Relaxed structures from a DFT study of an adatom of W on free-standing monolayer 2H-WSe2

They can include metastable forms and reference structures, such as a clean host or a free molecule. Learned potentials proposed many of the starting structures, and made any amorphous part.

A slab (Se72W37, charge +1, net moment 1 μB), relaxed in HSE06:
109
Lattice="19.7233 0 0 -9.8616 17.0809 0 0 0 19" pbc="T T F"
Se 4.794 16.052 7.479
Se 9.836 1.896 7.65
Se 8.165 4.723 7.633
Se 11.469 4.739 7.596
Se -3.26 7.605 7.635
Se 6.53 7.556 7.633
Se 9.831 7.573 7.582
Se 13.154 7.617 7.564
Se 4.916 10.416 7.65
Se 8.195 10.409 7.596
Se 11.53 10.43 7.564
Se -4.896 10.458 7.601
Se -1.609 10.451 7.645
Se -6.549 13.302 7.636
Se -3.259 13.308 7.645
Se 6.522 1.895 7.688
Se 13.162 1.947 7.658
Se 16.425 2.068 7.663
Se -1.641 4.731 7.749
Se 4.869 4.709 7.702
Se 14.788 4.787 7.662
Se 3.259 7.547 7.688
Se 0.011 7.573 7.695
Se 1.659 10.435 7.668
Se 0.033 13.304 7.66
Se 3.319 13.28 7.669
Se 6.623 13.271 7.658
Se 9.896 13.259 7.663
Se 8.36 16.036 7.663
Se -8.229 16.141 7.75
Se -1.639 16.147 7.669
Se -4.941 16.151 7.695
Se 1.655 16.161 7.67
Se 3.193 1.898 7.769
Se 1.597 4.662 7.769
Se -0.131 1.822 7.956
W 6.547 17.064 8.945
W 13.093 5.751 9.245
W 11.498 8.536 9.225
W 9.884 11.309 9.245
W 6.584 0 9.346
W 9.868 0.016 9.328
W 13.199 0.054 9.294
W 8.195 2.847 9.318
W 11.482 2.867 9.295
W 6.547 5.678 9.318
W 9.832 5.69 9.262
W -3.298 5.755 9.345
W 1.648 8.548 9.346
W 4.92 8.52 9.318
W 8.201 8.516 9.262
W -4.933 8.561 9.259
W -1.641 8.565 9.32
W -6.558 11.374 9.259
W -3.266 11.399 9.291
W 0.022 11.404 9.321
W 3.304 11.385 9.328
W 6.581 11.357 9.295
W -8.171 14.193 9.345
W -4.908 14.223 9.32
W -1.618 14.245 9.321
W 1.68 14.255 9.321
W 5.003 14.251 9.294
W 4.895 2.83 9.384
W 14.756 2.932 9.377
W -0.009 5.705 9.399
W 3.255 5.671 9.384
W 8.274 14.159 9.377
W -6.57 17.067 9.399
W 1.582 2.811 9.481
W 17.923 2.96 9.555
W 9.88 16.889 9.555
Se 11.474 4.78 10.931
Se 9.86 7.59 10.908
Se 13.119 7.634 10.909
Se -4.926 10.441 10.93
Se 8.233 10.393 10.931
Se 11.528 10.391 10.909
Se 5.136 16.25 10.903
Se 6.582 1.894 11.011
Se 9.854 1.919 10.977
Se 13.105 1.932 10.979
Se 4.931 4.744 11.024
Se 8.215 4.754 10.962
Se 14.673 4.914 10.953
Se -0.006 7.646 11.014
Se 3.288 7.599 11.011
Se 6.581 7.583 10.962
Se -3.319 7.667 10.973
Se 4.946 10.421 10.977
Se -1.636 10.467 10.974
Se 1.658 10.461 10.996
Se 9.948 13.097 10.953
Se -6.525 13.22 10.973
Se 6.582 13.23 10.979
Se -3.259 13.277 10.974
Se 0.034 13.304 10.983
Se 3.344 13.316 10.966
Se -4.886 16.099 11.014
Se -1.617 16.132 10.996
Se 1.699 16.166 10.966
W 17.318 0.509 11.051
Se 3.283 1.872 11.087
Se 1.619 4.754 11.087
Se -1.669 4.914 11.099
Se -8.085 16.025 11.099
Se -0.122 1.827 11.223
Se 16.196 2.565 11.521
Se 8.675 15.589 11.521

A slab (Se72W37, net moment 2 μB), relaxed in HSE06:
109
Lattice="19.7233 0 0 -9.8616 17.0809 0 0 0 19" pbc="T T F"
Se 4.757 16.031 7.458
Se 8.17 4.725 7.647
Se 11.475 4.737 7.613
Se 6.533 7.559 7.647
Se 9.834 7.575 7.599
Se 13.156 7.616 7.582
Se 8.197 10.416 7.613
Se 11.53 10.432 7.582
Se -4.897 10.458 7.616
Se 6.525 1.895 7.699
Se 9.838 1.896 7.66
Se 13.172 1.946 7.672
Se 16.432 2.047 7.684
Se -1.641 4.75 7.742
Se 4.872 4.711 7.713
Se 14.794 4.781 7.68
Se -3.261 7.607 7.651
Se 0.01 7.577 7.706
Se 3.26 7.55 7.699
Se 1.655 10.433 7.678
Se 4.918 10.419 7.661
Se -1.612 10.451 7.658
Se -6.547 13.299 7.651
Se -3.26 13.306 7.658
Se 0.026 13.3 7.668
Se 3.308 13.271 7.675
Se 6.628 13.281 7.672
Se 9.894 13.268 7.681
Se -8.212 16.132 7.742
Se -4.938 16.148 7.706
Se -1.642 16.144 7.678
Se 8.346 16.053 7.684
Se 1.642 16.157 7.675
Se 3.199 1.895 7.775
Se 1.597 4.669 7.775
Se -0.126 1.825 7.948
W 6.489 17.031 8.963
W 11.501 8.537 9.241
W 9.861 0.014 9.336
W 13.194 0.039 9.292
W 8.198 2.847 9.329
W 11.486 2.862 9.306
W 6.55 5.679 9.329
W 9.836 5.69 9.276
W 13.099 5.75 9.261
W 4.921 8.523 9.329
W 8.202 8.52 9.276
W -4.933 8.563 9.274
W -1.641 8.568 9.333
W 9.886 11.316 9.262
W -6.556 11.374 9.275
W -3.267 11.399 9.305
W 0.019 11.403 9.332
W 3.3 11.38 9.336
W 6.578 11.363 9.307
W -4.905 14.222 9.333
W -1.62 14.243 9.332
W 1.67 14.249 9.326
W 4.987 14.253 9.292
W 4.898 2.829 9.392
W 14.769 2.93 9.396
W -0.014 5.71 9.407
W 3.255 5.673 9.392
W -3.293 5.757 9.359
W 1.647 8.55 9.356
W -8.166 14.197 9.359
W 8.278 14.172 9.396
W -6.567 17.06 9.407
W -3.277 17.079 9.356
W 1.584 2.812 9.481
W 17.949 2.995 9.537
W 9.925 16.893 9.537
Se 11.479 4.775 10.942
Se 9.862 7.591 10.921
Se 13.122 7.632 10.924
Se -4.925 10.442 10.946
Se 8.232 10.4 10.943
Se 11.528 10.394 10.924
Se 5.092 16.224 10.935
W 17.263 0.477 11.042
Se 6.582 1.894 11.019
Se 9.857 1.916 10.986
Se 13.115 1.92 10.985
Se 4.93 4.744 11.03
Se 8.216 4.753 10.973
Se 14.683 4.907 10.968
Se -0.005 7.646 11.024
Se 3.288 7.599 11.02
Se 6.581 7.585 10.973
Se -3.316 7.667 10.986
Se 4.945 10.425 10.986
Se -1.636 10.467 10.986
Se 1.655 10.46 11.006
Se 9.948 13.109 10.968
Se -6.523 13.222 10.986
Se 6.577 13.244 10.985
Se -3.259 13.277 10.986
Se 0.031 13.303 10.993
Se 3.339 13.312 10.969
Se -4.886 16.1 11.024
Se -1.619 16.131 11.006
Se 1.693 16.163 10.969
Se 3.282 1.872 11.09
Se 1.619 4.752 11.09
Se -1.668 4.916 11.118
Se -8.081 16.025 11.118
Se -0.123 1.827 11.187
Se 16.221 2.554 11.542
Se 8.679 15.617 11.542

A slab (Se72W37), relaxed in HSE06:
109
Lattice="19.7233 0 0 -9.8616 17.0809 0 0 0 19" pbc="T T F"
Se 4.739 16.021 7.461
Se 11.47 4.743 7.645
Se 9.831 7.574 7.633
Se 13.155 7.618 7.617
Se 8.199 10.409 7.645
Se 11.532 10.43 7.617
Se -4.895 10.459 7.65
Se 6.516 1.895 7.74
Se 9.83 1.898 7.691
Se 13.163 1.956 7.695
Se 16.43 2.08 7.731
Se 8.163 4.724 7.684
Se 14.793 4.796 7.716
Se 3.256 7.542 7.74
Se -3.26 7.61 7.688
Se 0.011 7.575 7.749
Se 6.529 7.554 7.684
Se 1.655 10.43 7.711
Se 4.915 10.41 7.692
Se -1.611 10.451 7.692
Se -6.544 13.299 7.689
Se -3.26 13.307 7.692
Se 0.026 13.3 7.697
Se 3.307 13.264 7.699
Se 6.632 13.268 7.695
Se 9.907 13.26 7.717
Se 8.372 16.036 7.733
Se -4.939 16.15 7.75
Se -1.645 16.145 7.711
Se 1.636 16.159 7.699
Se 3.182 1.894 7.835
Se -1.637 4.742 7.81
Se 1.588 4.655 7.835
Se 4.864 4.706 7.759
Se -8.216 16.139 7.81
Se -0.164 1.803 8.056
W 6.48 17.028 8.936
W 13.193 0.041 9.308
W 11.479 2.864 9.334
W 9.832 5.69 9.311
W 13.095 5.754 9.297
W 8.2 8.516 9.311
W 11.499 8.536 9.276
W -4.933 8.567 9.31
W 9.887 11.31 9.297
W -6.552 11.372 9.31
W -3.265 11.4 9.339
W 6.576 11.356 9.335
W 4.989 14.251 9.308
W 9.861 0.015 9.365
W 4.893 2.827 9.44
W 8.193 2.847 9.365
W 14.746 2.943 9.426
W 3.251 5.67 9.44
W 6.546 5.677 9.369
W -3.294 5.772 9.404
W 4.919 8.519 9.366
W -1.641 8.572 9.372
W 1.648 8.553 9.395
W 0.022 11.405 9.364
W 3.301 11.379 9.366
W 8.279 14.145 9.426
W -8.154 14.189 9.405
W -4.902 14.22 9.372
W -1.617 14.244 9.364
W 1.673 14.251 9.351
W -3.273 17.078 9.395
W 1.573 2.806 9.548
W -0.01 5.72 9.461
W -6.556 17.059 9.461
W 17.911 3.013 9.65
W 9.923 16.851 9.651
Se 5.136 16.25 10.919
W 17.325 0.514 10.981
Se 9.856 1.916 11.018
Se 13.105 1.918 11.01
Se 8.215 4.753 11.01
Se 11.475 4.774 10.975
Se 14.674 4.916 11.008
Se 6.58 7.585 11.01
Se 9.86 7.59 10.957
Se 13.12 7.636 10.959
Se -3.32 7.682 11.028
Se -4.922 10.443 10.981
Se 4.943 10.424 11.018
Se 8.228 10.397 10.976
Se 11.529 10.39 10.959
Se -1.633 10.473 11.021
Se 1.658 10.468 11.041
Se 9.951 13.097 11.008
Se -6.512 13.211 11.028
Se 6.57 13.237 11.01
Se -3.251 13.276 11.022
Se 0.038 13.307 11.023
Se 3.344 13.319 10.992
Se -1.611 16.129 11.041
Se 1.702 16.164 10.992
Se 3.283 1.869 11.146
Se 6.584 1.892 11.061
Se 4.93 4.744 11.076
Se 1.617 4.756 11.146
Se 3.288 7.602 11.061
Se -0.002 7.662 11.069
Se -4.87 16.094 11.069
Se -1.668 4.962 11.176
Se -8.041 16.002 11.177
Se -0.13 1.822 11.274
Se 16.212 2.566 11.539
Se 8.685 15.604 11.538

A slab (Se72W37, charge -1, net moment 3 μB), relaxed in r2SCAN+rVV10:
109
Lattice="19.7951 0 0 -9.8975 17.143 0 0 0 19" pbc="T T F"
Se -8.078 16.093 7.423
Se 6.609 1.903 7.63
Se 8.284 4.746 7.617
Se 4.968 4.752 7.588
Se -0.021 7.628 7.622
Se 3.291 7.638 7.559
Se 6.621 7.606 7.575
Se 9.93 7.596 7.617
Se -4.956 10.47 7.636
Se -1.673 10.484 7.619
Se 1.622 10.492 7.585
Se 4.928 10.474 7.559
Se 8.266 10.464 7.587
Se 11.554 10.468 7.628
Se -6.603 13.312 7.627
Se -3.311 13.341 7.623
Se 3.281 13.348 7.621
Se -0.018 13.35 7.619
Se -4.932 16.206 7.628
Se -1.647 16.201 7.637
Se 3.257 1.944 7.662
Se 9.936 1.904 7.659
Se 13.269 1.902 7.726
Se -0.005 2.024 7.687
Se 11.595 4.735 7.672
Se 14.885 4.701 7.726
Se -1.652 4.768 7.696
Se 1.644 4.782 7.663
Se -3.308 7.605 7.665
Se 13.217 7.587 7.658
Se 6.578 13.329 7.662
Se 9.842 13.351 7.661
Se 8.143 16.136 7.685
Se 1.657 16.206 7.665
Se 4.942 16.19 7.695
Se 16.602 1.844 7.89
W -9.787 17.078 9.001
W 3.345 5.766 9.244
W 1.651 8.594 9.25
W 4.951 8.571 9.221
W 3.28 11.416 9.249
W 6.577 11.363 9.243
W 6.602 0.006 9.301
W 4.961 2.872 9.283
W 8.261 2.856 9.298
W 6.614 5.711 9.254
W 9.916 5.704 9.297
W -0.003 5.77 9.333
W -4.952 8.582 9.317
W -1.652 8.596 9.298
W 8.259 8.56 9.253
W 11.555 8.561 9.296
W -3.311 11.439 9.293
W -0.016 11.438 9.272
W 9.891 11.411 9.281
W 13.194 11.423 9.3
W -8.251 14.315 9.261
W -4.957 14.291 9.284
W -1.664 14.291 9.293
W 1.627 14.276 9.298
W 4.899 14.261 9.332
W -6.625 17.131 9.262
W -0.011 17.141 9.318
W 11.572 2.843 9.351
W 14.887 2.834 9.43
W 1.639 2.934 9.392
W -3.286 5.731 9.366
W 13.222 5.7 9.351
W 8.177 14.257 9.39
W 3.292 17.124 9.366
W -1.547 3.008 9.5
W 6.519 16.979 9.498
Se 4.969 4.785 10.927
Se 8.247 4.77 10.946
Se 6.597 7.621 10.902
Se 9.891 7.617 10.945
Se 3.322 7.66 10.906
Se 4.925 10.437 10.905
Se 8.238 10.448 10.926
Se 1.642 10.481 10.923
Se -6.622 13.354 10.945
Se -4.978 16.2 10.945
Se -8.36 16.255 10.918
W 18.909 0.51 11.046
Se 3.325 1.9 10.952
Se 6.598 1.916 10.957
Se 9.888 1.901 10.985
Se 13.197 1.885 11.049
Se 11.546 4.763 10.995
Se 14.863 4.772 11.049
Se 1.745 4.923 10.954
Se 13.195 7.63 10.985
Se -3.297 7.67 10.989
Se 0.023 7.69 10.96
Se -4.954 10.496 10.971
Se -1.654 10.502 10.954
Se 11.537 10.472 10.956
Se 6.507 13.171 10.953
Se -3.318 13.345 10.957
Se -0.024 13.325 10.954
Se 3.25 13.278 10.959
Se 9.915 13.314 10.951
Se -1.669 16.185 10.972
Se 1.608 16.164 10.989
Se 16.596 1.846 11.136
Se -1.638 4.925 11.093
Se 4.814 16.099 11.093
Se 0.215 2.547 11.575
Se 7.802 15.681 11.577

A slab (Se72W37, charge -1, net moment 3 μB), relaxed in HSE06:
109
Lattice="19.7233 0 0 -9.8616 17.0809 0 0 0 19" pbc="T T F"
Se -8.043 16.031 7.434
Se 6.586 1.896 7.632
Se 4.951 4.734 7.593
Se 8.255 4.728 7.62
Se -0.02 7.599 7.627
Se 3.28 7.609 7.565
Se 6.598 7.578 7.58
Se 9.895 7.568 7.621
Se -4.937 10.43 7.639
Se -1.664 10.443 7.621
Se 4.912 10.436 7.565
Se 8.237 10.427 7.594
Se 11.512 10.429 7.633
Se 1.618 10.453 7.59
Se -6.575 13.261 7.628
Se -3.296 13.29 7.623
Se -0.015 13.3 7.621
Se 3.271 13.299 7.628
Se -4.91 16.145 7.628
Se -1.639 16.141 7.638
Se 3.244 1.937 7.67
Se 9.902 1.896 7.663
Se 13.222 1.895 7.736
Se -0.009 2.021 7.708
Se 11.554 4.717 7.678
Se 14.831 4.682 7.736
Se -1.646 4.75 7.712
Se 1.637 4.763 7.671
Se -3.295 7.576 7.671
Se 13.17 7.558 7.663
Se 6.556 13.283 7.673
Se 9.805 13.304 7.672
Se 1.653 16.146 7.671
Se 4.925 16.131 7.712
Se 8.108 16.079 7.71
Se 16.542 1.836 7.907
W -9.743 17.014 9.017
W 3.333 5.744 9.246
W 4.934 8.539 9.223
W 6.553 11.322 9.247
W 6.58 0.004 9.298
W 8.232 2.845 9.297
W 4.944 2.86 9.283
W 6.592 5.69 9.254
W 9.88 5.683 9.298
W 0.001 5.753 9.339
W 8.23 8.527 9.255
W 11.514 8.529 9.297
W -4.933 8.551 9.318
W -1.644 8.565 9.3
W 1.646 8.562 9.252
W -3.296 11.396 9.291
W -0.014 11.395 9.271
W 3.27 11.374 9.252
W 9.857 11.37 9.285
W 13.148 11.381 9.299
W -4.935 14.237 9.281
W -1.656 14.238 9.29
W 1.622 14.222 9.3
W 4.879 14.203 9.341
W -8.211 14.255 9.264
W -6.588 17.065 9.263
W -0.01 17.078 9.318
W 11.528 2.833 9.354
W 14.829 2.826 9.439
W 1.64 2.926 9.398
W -3.276 5.713 9.373
W 13.173 5.681 9.354
W 8.148 14.199 9.4
W 3.275 17.061 9.373
W -1.548 3.002 9.512
W 6.487 16.92 9.514
Se 4.953 4.767 10.924
Se 8.217 4.751 10.943
Se 3.311 7.631 10.904
Se 6.573 7.592 10.899
Se 9.855 7.589 10.943
Se 1.637 10.442 10.92
Se 4.908 10.397 10.904
Se 8.209 10.408 10.925
Se -6.589 13.302 10.942
Se -4.952 16.137 10.942
Se -8.311 16.187 10.918
Se 3.319 1.888 10.951
Se 6.576 1.907 10.952
Se 9.85 1.893 10.983
Se 11.502 4.747 10.993
Se 1.743 4.907 10.957
Se -3.285 7.647 10.989
Se 13.148 7.604 10.983
Se 0.025 7.666 10.96
Se 11.498 10.432 10.953
Se -4.933 10.458 10.967
Se -1.647 10.464 10.95
Se 6.483 13.118 10.958
Se 3.234 13.225 10.961
Se -3.303 13.294 10.95
Se -0.024 13.275 10.95
Se 9.886 13.263 10.953
Se -1.662 16.125 10.967
Se 1.597 16.102 10.989
W 18.848 0.504 11.058
Se 16.524 1.848 11.14
Se 13.142 1.878 11.052
Se 14.806 4.761 11.052
Se -1.631 4.919 11.098
Se 4.785 16.034 11.099
Se 0.209 2.55 11.562
Se 7.754 15.624 11.566

A slab (Se72W37, charge -2, net moment 4 μB), relaxed in r2SCAN+rVV10:
109
Lattice="19.7951 0 0 -9.8975 17.143 0 0 0 19" pbc="T T F"
Se 6.587 1.901 7.131
Se 9.898 1.9 7.118
Se 13.21 1.901 7.132
Se -1.643 4.739 7.145
Se 1.644 4.739 7.144
Se 4.943 4.748 7.125
Se 14.854 4.747 7.126
Se 8.246 4.754 7.11
Se 11.551 4.754 7.111
Se -3.295 7.617 7.11
Se 0.001 7.611 7.115
Se 3.297 7.617 7.109
Se 6.597 7.614 7.104
Se 9.898 7.613 7.101
Se 13.2 7.614 7.104
Se -4.946 10.48 7.104
Se -1.649 10.48 7.108
Se 1.65 10.48 7.108
Se 4.947 10.48 7.104
Se 8.252 10.477 7.108
Se 11.545 10.477 7.108
Se -3.309 13.344 7.119
Se 0 13.339 7.115
Se 3.31 13.344 7.119
Se 9.898 13.319 7.098
Se -6.614 13.352 7.135
Se 6.615 13.352 7.135
Se -1.656 16.191 7.122
Se 1.657 16.191 7.122
Se 3.288 1.899 7.155
Se 16.51 1.898 7.158
Se -8.302 16.219 7.238
Se -4.983 16.205 7.158
Se 4.984 16.205 7.158
Se 8.302 16.22 7.238
Se 0 1.852 7.253
W 3.29 0.036 8.842
W 16.504 0.033 8.845
W 1.684 2.864 8.839
W 4.946 2.854 8.805
W 8.251 2.856 8.782
W 11.546 2.855 8.782
W 14.851 2.854 8.807
W 18.115 2.865 8.842
W -3.301 5.724 8.785
W 0.001 5.722 8.801
W 3.302 5.725 8.784
W 6.601 5.714 8.775
W 9.898 5.711 8.77
W 13.196 5.714 8.775
W -4.948 8.574 8.768
W -1.647 8.577 8.774
W 1.649 8.577 8.773
W 4.95 8.574 8.767
W 8.249 8.564 8.766
W 11.547 8.564 8.766
W -3.297 11.431 8.774
W 0.001 11.431 8.774
W 3.299 11.431 8.774
W 6.596 11.419 8.771
W 9.898 11.429 8.781
W 13.2 11.419 8.771
W 8.31 14.24 8.797
W 11.486 14.241 8.798
W -4.95 14.287 8.801
W -1.65 14.282 8.783
W 1.651 14.282 8.783
W 4.95 14.287 8.801
W -3.294 17.141 8.794
W 0 17.14 8.783
W 3.296 17.141 8.795
W 0.001 -0.001 8.976
Se 9.898 1.904 10.447
Se 8.251 4.765 10.439
Se 11.545 4.765 10.439
Se -3.302 7.634 10.439
Se 0.001 7.637 10.448
Se 3.303 7.633 10.439
Se 6.6 7.621 10.433
Se 9.898 7.617 10.432
Se 13.197 7.621 10.434
Se -4.947 10.474 10.436
Se -1.649 10.48 10.438
Se 1.65 10.479 10.438
Se 4.948 10.474 10.436
Se 8.247 10.464 10.434
Se 11.549 10.464 10.434
Se -6.608 13.311 10.443
Se 0 13.33 10.445
Se 6.609 13.311 10.443
Se 3.317 1.921 10.522
Se 6.609 1.906 10.457
Se 13.187 1.906 10.458
Se 16.479 1.92 10.522
Se -1.664 4.804 10.472
Se 1.666 4.802 10.47
Se 4.956 4.773 10.45
Se 14.84 4.773 10.451
Se -3.297 13.326 10.451
Se 3.297 13.326 10.451
Se 9.898 13.296 10.51
Se -4.934 16.189 10.47
Se -1.644 16.184 10.452
Se 1.644 16.184 10.452
Se 4.933 16.188 10.472
Se 0 2.125 10.678
Se -8.144 16.091 10.687
Se 8.145 16.093 10.681
W 0 0.04 11.902

A slab (Se72W37, charge -2, net moment 2 μB), relaxed in r2SCAN+rVV10:
109
Lattice="19.7951 0 0 -9.8975 17.143 0 0 0 19" pbc="T T F"
Se 6.585 1.903 7.146
Se 9.896 1.903 7.134
Se 13.206 1.906 7.144
Se 4.941 4.751 7.146
Se 8.244 4.759 7.131
Se 11.548 4.761 7.131
Se 14.85 4.754 7.144
Se -3.294 7.618 7.133
Se 0.001 7.608 7.142
Se 3.296 7.617 7.134
Se 6.596 7.618 7.133
Se 9.897 7.619 7.13
Se 13.199 7.619 7.132
Se -4.947 10.48 7.133
Se -1.647 10.478 7.133
Se 1.653 10.478 7.135
Se 4.951 10.482 7.134
Se 8.254 10.482 7.144
Se 11.543 10.482 7.144
Se -3.308 13.34 7.142
Se 0.003 13.335 7.135
Se 3.317 13.343 7.146
Se -1.653 16.188 7.134
Se 1.655 16.189 7.134
Se 3.295 1.902 7.157
Se 16.494 1.908 7.151
Se -1.644 4.74 7.163
Se 1.641 4.734 7.167
Se -6.614 13.349 7.163
Se 9.899 13.329 7.15
Se 6.625 13.356 7.172
Se -4.977 16.197 7.167
Se 4.982 16.202 7.172
Se -0.009 1.837 7.277
Se -8.312 16.216 7.28
Se 8.304 16.222 7.273
W 3.304 0.05 8.843
W 13.188 0.002 8.804
W 16.502 0.073 8.842
W 1.694 2.836 8.843
W 18.085 2.847 8.844
W 4.942 2.853 8.823
W 8.248 2.858 8.798
W 11.544 2.86 8.798
W 14.851 2.856 8.821
W -3.302 5.723 8.804
W -0.002 5.714 8.822
W 3.3 5.722 8.805
W 6.599 5.713 8.798
W 9.896 5.713 8.794
W 13.193 5.716 8.797
W -4.945 8.573 8.795
W -1.647 8.575 8.799
W 1.65 8.574 8.8
W 4.946 8.573 8.796
W 8.249 8.567 8.797
W 11.547 8.566 8.797
W -6.591 11.421 8.804
W -3.294 11.429 8.799
W 0.002 11.43 8.798
W 3.3 11.43 8.801
W 6.596 11.419 8.804
W 9.899 11.432 8.822
W 11.507 14.236 8.844
W -4.95 14.284 8.822
W -1.647 14.284 8.8
W 1.652 14.285 8.802
W 4.957 14.29 8.826
W 8.316 14.253 8.842
W -3.292 17.139 8.805
W 0 17.139 8.797
W 9.885 17.138 9.023
Se 3.315 1.914 10.541
Se 6.607 1.903 10.471
Se 9.897 1.904 10.46
Se 13.185 1.908 10.47
Se 16.476 1.923 10.549
Se -1.668 4.783 10.482
Se 1.663 4.775 10.479
Se 4.952 4.77 10.471
Se 8.249 4.762 10.461
Se 11.544 4.763 10.46
Se 14.839 4.772 10.469
Se -3.299 7.628 10.464
Se 0.001 7.628 10.47
Se 3.3 7.627 10.466
Se 6.597 7.619 10.46
Se 9.898 7.615 10.46
Se 13.199 7.62 10.459
Se -4.941 10.471 10.464
Se -1.646 10.478 10.464
Se 1.65 10.478 10.464
Se 4.945 10.472 10.467
Se 8.245 10.464 10.47
Se 11.553 10.464 10.469
Se -6.59 13.307 10.482
Se -3.291 13.329 10.47
Se 0.002 13.332 10.465
Se 3.298 13.332 10.473
Se 6.607 13.311 10.476
Se 9.904 13.305 10.549
Se -4.931 16.195 10.48
Se -1.643 16.187 10.467
Se 1.645 16.189 10.467
Se 4.935 16.208 10.476
Se -0.019 2.082 10.727
Se -8.105 16.085 10.728
Se 8.086 16.095 10.789
W 9.887 17.139 11.87

A slab (Se72W37, charge -2, net moment 6 μB), relaxed in r2SCAN+rVV10:
109
Lattice="19.7951 0 0 -9.8975 17.143 0 0 0 19" pbc="T T F"
Se 9.898 1.9 7.046
Se 6.598 7.617 7.044
Se 13.199 7.617 7.045
Se 3.298 1.9 7.077
Se 6.591 1.903 7.07
Se 13.205 1.903 7.071
Se 16.498 1.901 7.077
Se -1.643 4.739 7.093
Se 1.644 4.738 7.093
Se 4.947 4.751 7.069
Se 8.245 4.757 7.056
Se 11.551 4.757 7.056
Se 14.849 4.751 7.07
Se -3.297 7.614 7.059
Se 0.001 7.608 7.053
Se 3.299 7.614 7.059
Se 9.898 7.62 7.056
Se -4.95 10.477 7.06
Se -1.652 10.473 7.058
Se 1.653 10.473 7.058
Se 4.951 10.477 7.06
Se 8.254 10.48 7.07
Se 11.542 10.48 7.07
Se -6.612 13.346 7.094
Se -3.306 13.336 7.055
Se 0.001 13.335 7.059
Se 3.308 13.336 7.055
Se 6.614 13.347 7.095
Se 9.899 13.333 7.077
Se -4.969 16.193 7.094
Se -1.652 16.188 7.061
Se 1.653 16.188 7.061
Se 4.97 16.193 7.095
Se 0 1.859 7.2
Se -8.285 16.21 7.199
Se 8.285 16.209 7.201
W 9.898 0.008 8.718
W 4.94 2.849 8.741
W 8.261 2.848 8.718
W 11.535 2.849 8.719
W 14.856 2.849 8.742
W -3.302 5.718 8.73
W 0 5.73 8.745
W 3.304 5.718 8.729
W 6.6 5.725 8.717
W 9.898 5.711 8.713
W 13.196 5.725 8.718
W -1.638 8.563 8.719
W 1.64 8.563 8.719
W 4.959 8.563 8.716
W 8.237 8.561 8.718
W 11.559 8.56 8.718
W 14.838 8.564 8.716
W -6.594 11.419 8.731
W -3.298 11.438 8.72
W 0.001 11.426 8.716
W 3.3 11.438 8.72
W 6.596 11.42 8.731
W 9.898 11.436 8.742
W -4.932 14.274 8.746
W -1.659 14.277 8.721
W 1.661 14.277 8.721
W 4.933 14.274 8.747
W -3.291 17.14 8.731
W 3.293 17.14 8.732
W 3.329 0.05 8.779
W 16.466 0.052 8.779
W 1.712 2.853 8.779
W 18.084 2.854 8.779
W 8.281 14.229 8.78
W 11.517 14.232 8.779
W -9.896 17.141 8.92
Se 6.614 1.908 10.389
Se 9.898 1.902 10.39
Se 13.182 1.908 10.39
Se -1.662 4.793 10.409
Se 1.663 4.792 10.408
Se 4.961 4.77 10.388
Se 8.25 4.76 10.375
Se 11.546 4.761 10.375
Se 14.835 4.77 10.389
Se -3.301 7.627 10.382
Se 0.001 7.632 10.4
Se 3.303 7.627 10.382
Se 6.598 7.616 10.388
Se 9.898 7.614 10.375
Se 13.198 7.616 10.389
Se -4.94 10.466 10.383
Se -1.648 10.474 10.377
Se 1.65 10.473 10.377
Se 4.942 10.465 10.383
Se 8.246 10.457 10.389
Se 11.551 10.457 10.389
Se -6.576 13.303 10.41
Se -3.285 13.323 10.401
Se 0.001 13.33 10.378
Se 3.286 13.322 10.401
Se 6.577 13.303 10.411
Se -4.914 16.183 10.41
Se -1.638 16.185 10.384
Se 1.64 16.185 10.384
Se 4.915 16.183 10.411
Se 3.336 1.923 10.465
Se 16.46 1.924 10.466
Se 0 2.055 10.527
Se 9.899 13.288 10.466
Se -8.116 16.112 10.527
Se 8.117 16.112 10.525
W -9.898 17.141 11.956
